Relaxed point defects in B4S4As3 (P-3)

Each is one defect in a periodic cell, named by the atoms that it adds and removes. Nearby atoms may have rearranged, and its site needn't be the most stable one. Unless it was free, the lattice is the bulk crystal's, which may come from another functional.

P in place of one S atom (As18B24PS23, charge +1), relaxed in r2SCAN+rVV10:
66
Lattice="9.1742 5.2967 0 0 10.5935 0 0 0 12.1947" pbc="T T T"
B 6.06 5.299 0.909
B 9.109 5.288 0.89
B 7.578 7.945 0.891
B 1.468 7.959 0.892
B 4.538 7.963 0.893
B 3 10.592 0.911
B 6.065 10.587 0.894
B 9.111 10.599 0.909
B 7.6 13.246 0.892
B 1.444 2.637 0.965
B 4.554 2.635 0.976
B 3.001 5.331 0.976
P 2.994 3.534 1.649
S 1.448 0.867 1.725
S 6.087 3.532 1.739
S 1.455 6.207 1.726
S 4.538 6.216 1.728
S 7.585 6.18 1.721
S 2.999 8.827 1.728
S 6.063 8.832 1.719
S 9.087 8.826 1.73
S 4.541 11.452 1.735
S 7.582 11.486 1.726
S 9.119 14.129 1.718
As 2.21 3.504 5.064
As 2.192 7.09 5.243
As 5.261 5.314 5.275
As 8.234 7.068 5.265
As 2.206 10.536 5.264
As 8.232 10.611 5.273
As 5.303 12.316 5.295
As 8.292 14.129 5.328
As 5.234 8.818 5.357
As 1.182 1.787 6.502
As 4.182 3.525 6.535
As 1.188 5.248 6.496
As 7.275 5.316 6.705
As 4.195 7.038 6.689
As 1.18 8.811 6.693
As 7.3 8.834 6.709
As 4.21 10.609 6.697
As 7.306 12.374 6.74
S 3.008 1.773 10.606
S 1.482 4.412 10.604
S 4.529 4.41 10.605
S 7.588 4.412 10.555
S 3.005 7.056 10.582
S 6.062 7.061 10.554
S 9.126 7.066 10.572
S 1.479 9.716 10.556
S 4.533 9.715 10.557
S 7.595 9.716 10.557
S 6.057 12.363 10.574
S 9.123 12.358 10.554
B 1.477 2.651 11.412
B 4.531 2.65 11.42
B 3.004 5.292 11.418
B 6.066 5.302 11.4
B 9.116 5.294 11.384
B 7.587 7.948 11.384
B 1.472 7.95 11.386
B 4.536 7.953 11.387
B 3.003 10.588 11.401
B 6.062 10.593 11.391
B 9.112 10.599 11.4
B 7.594 13.244 11.389

P in place of one S atom (As18B24PS23, atomic moments summing to 0.6 μB), loosely relaxed in r2SCAN+rVV10:
66
Lattice="9.1742 5.2967 0 0 10.5935 0 0 0 12.1947" pbc="T T T"
B 1.458 2.643 0.925
B 4.557 2.64 0.927
B 3.008 5.327 0.925
B 6.064 5.301 0.887
B 9.12 5.295 0.873
B 7.588 7.95 0.874
B 1.475 7.956 0.875
B 4.543 7.958 0.874
B 3.005 10.596 0.89
B 6.067 10.591 0.877
B 9.121 10.599 0.888
B 7.603 13.25 0.875
S 1.457 0.873 1.713
P 3.007 3.538 1.657
S 6.087 3.535 1.718
S 1.465 6.205 1.711
S 4.541 6.213 1.712
S 7.591 6.183 1.705
S 3.006 8.83 1.711
S 6.067 8.833 1.7
S 9.098 8.829 1.716
S 4.544 11.458 1.717
S 7.589 11.488 1.709
S 9.125 14.132 1.699
As 2.154 3.491 5.15
As 5.235 5.291 5.291
As 2.173 7.066 5.29
As 8.247 7.067 5.308
As 2.193 10.545 5.311
As 5.278 12.318 5.344
As 5.234 8.821 5.369
As 8.238 10.607 5.35
As 8.295 14.128 5.393
As 1.157 1.765 6.616
As 4.149 3.521 6.597
As 1.178 5.245 6.603
As 7.241 5.313 6.736
As 4.189 7.029 6.708
As 1.174 8.796 6.744
As 4.202 10.601 6.748
As 7.276 8.821 6.755
As 7.278 12.373 6.803
S 7.595 4.414 10.538
S 3.01 7.066 10.545
S 6.067 7.063 10.535
S 9.126 7.066 10.542
S 1.484 9.721 10.538
S 4.539 9.717 10.541
S 7.602 9.717 10.541
S 6.067 12.363 10.547
S 9.131 12.36 10.538
S 3.012 1.775 10.571
S 1.487 4.414 10.571
S 4.536 4.415 10.57
B 1.477 2.652 11.398
B 4.54 2.652 11.401
B 3.009 5.303 11.398
B 6.067 5.301 11.381
B 9.121 5.3 11.369
B 7.594 7.948 11.369
B 1.481 7.955 11.37
B 4.538 7.954 11.371
B 3.008 10.597 11.384
B 6.069 10.597 11.374
B 9.124 10.598 11.383
B 7.599 13.245 11.372

P in place of one S atom (As42B56PS55, charge -1), relaxed in r2SCAN+rVV10:
154
Lattice="-6.1161 0 12.1947 -9.1742 -5.2967 -12.1947 -3.0581 -15.8902 0" pbc="T T T"
B -10.698 -13.248 -11.346
B -9.175 -5.291 -11.331
S -10.704 -14.995 -10.511
S -10.707 -9.711 -10.52
S -9.172 -7.069 -10.513
P -12.234 -17.656 -10.404
As -13.257 -19.433 -6.869
As -10.176 -17.659 -6.874
As -13.256 -15.877 -6.874
As -10.18 -14.108 -6.835
As -7.135 -12.355 -6.799
As -10.189 -10.598 -6.803
As -7.13 -8.826 -6.801
As -10.2 -7.059 -6.806
As -7.125 -5.311 -6.829
As -11.222 -19.413 -5.48
As -14.266 -17.655 -5.476
As -11.219 -15.895 -5.486
As -8.175 -17.661 -5.424
As -14.265 -14.137 -5.418
As -8.162 -14.131 -5.423
As -11.222 -12.368 -5.423
As -8.161 -10.588 -5.411
As -11.213 -8.83 -5.416
As -8.164 -7.058 -5.423
As -11.214 -5.281 -5.418
As -5.108 -5.287 -5.421
S -15.289 -19.423 -1.685
S -13.765 -16.77 -1.681
S -10.705 -16.775 -1.688
S -7.645 -16.772 -1.687
S -15.296 -14.127 -1.679
S -12.236 -14.124 -1.688
S -9.181 -14.124 -1.685
S -6.12 -14.126 -1.684
S -13.761 -11.48 -1.683
S -10.702 -11.474 -1.683
S -7.642 -11.48 -1.677
S -4.584 -11.476 -1.655
S -12.237 -8.827 -1.683
S -9.174 -8.83 -1.686
S -6.12 -8.832 -1.677
S -3.059 -8.825 -1.684
S -13.762 -6.174 -1.678
S -10.702 -6.185 -1.685
S -7.644 -6.18 -1.685
S -4.587 -6.181 -1.686
S -9.176 -3.532 -1.689
S -6.117 -3.531 -1.693
S -3.061 -3.53 -1.685
S -1.526 -0.884 -1.678
B -13.763 -18.541 -0.853
B -10.704 -18.54 -0.859
B -12.237 -15.892 -0.854
B -9.177 -15.891 -0.856
B -6.119 -15.889 -0.851
B -13.766 -13.245 -0.851
B -10.707 -13.243 -0.854
B -15.291 -10.591 -0.854
B -12.234 -10.594 -0.853
B -9.172 -10.596 -0.85
B -13.763 -7.941 -0.851
B -10.703 -7.947 -0.853
B -7.644 -7.947 -0.851
B -4.587 -7.945 -0.851
B -12.231 -5.295 -0.851
B -9.175 -5.297 -0.856
B -6.117 -5.296 -0.857
B -3.059 -5.297 -0.855
B -4.59 -2.648 -0.857
B -1.53 -2.646 -0.851
B -16.819 -18.54 -0.812
B -15.297 -15.893 -0.837
B -7.646 -13.246 -0.85
B -4.591 -13.244 -0.811
B -6.113 -10.597 -0.835
B -3.059 -10.591 -0.811
B -13.763 -18.53 0.846
B -12.234 -15.888 0.846
B -9.171 -15.888 0.842
B -6.11 -15.895 0.848
B -13.762 -13.242 0.848
B -10.704 -13.24 0.845
B -7.644 -13.233 0.849
B -15.29 -10.595 0.845
B -12.233 -10.594 0.845
B -9.176 -10.593 0.849
B -13.763 -7.946 0.849
B -10.706 -7.946 0.846
B -7.649 -7.946 0.848
B -4.596 -7.95 0.848
B -12.243 -5.299 0.848
B -9.18 -5.293 0.843
B -6.122 -5.297 0.842
B -3.06 -5.303 0.844
B -4.586 -2.653 0.842
B -1.528 -2.65 0.848
B -7.644 -2.644 0.84
B -16.84 -18.526 0.886
B -15.297 -15.893 0.862
B -4.568 -13.232 0.887
B -6.112 -10.597 0.864
B -3.061 -10.617 0.886
S -16.811 -20.311 1.684
S -15.272 -17.661 1.682
S -12.226 -17.655 1.675
S -9.17 -17.657 1.671
S -13.759 -15.002 1.681
S -10.704 -15.01 1.673
S -7.649 -15.006 1.675
S -4.603 -15.023 1.684
S -15.289 -12.354 1.678
S -12.23 -12.359 1.676
S -9.182 -12.36 1.679
S -6.129 -12.366 1.685
S -13.764 -9.715 1.676
S -10.707 -9.708 1.676
S -7.654 -9.711 1.683
S -4.594 -9.692 1.684
S -12.231 -7.068 1.678
S -9.175 -7.06 1.674
S -6.123 -7.056 1.677
S -3.057 -7.063 1.675
S -10.706 -4.416 1.674
S -7.649 -4.407 1.671
S -4.593 -4.42 1.672
S -3.063 -1.774 1.677
As -13.244 -15.899 5.388
As -7.131 -15.896 5.39
As -10.189 -14.123 5.396
As -7.15 -12.356 5.37
As -10.188 -10.599 5.395
As -7.128 -8.822 5.391
As -10.195 -7.06 5.396
As -4.084 -7.058 5.391
As -7.13 -5.303 5.395
As -10.183 -3.527 5.389
As -4.072 -3.527 5.394
As -7.14 -1.762 5.399
As -11.222 -15.884 6.787
As -8.151 -14.124 6.779
As -11.22 -12.361 6.787
As -8.155 -10.59 6.782
As -11.215 -8.831 6.782
As -8.163 -7.066 6.783
As -5.101 -5.29 6.782
As -8.156 -3.536 6.779
As -5.105 -1.767 6.781
S -9.178 -14.121 10.539
S -7.649 -11.481 10.539
S -7.643 -6.175 10.51
S -6.116 -3.529 10.508
B -7.649 -7.944 11.345
B -9.175 -15.885 11.359
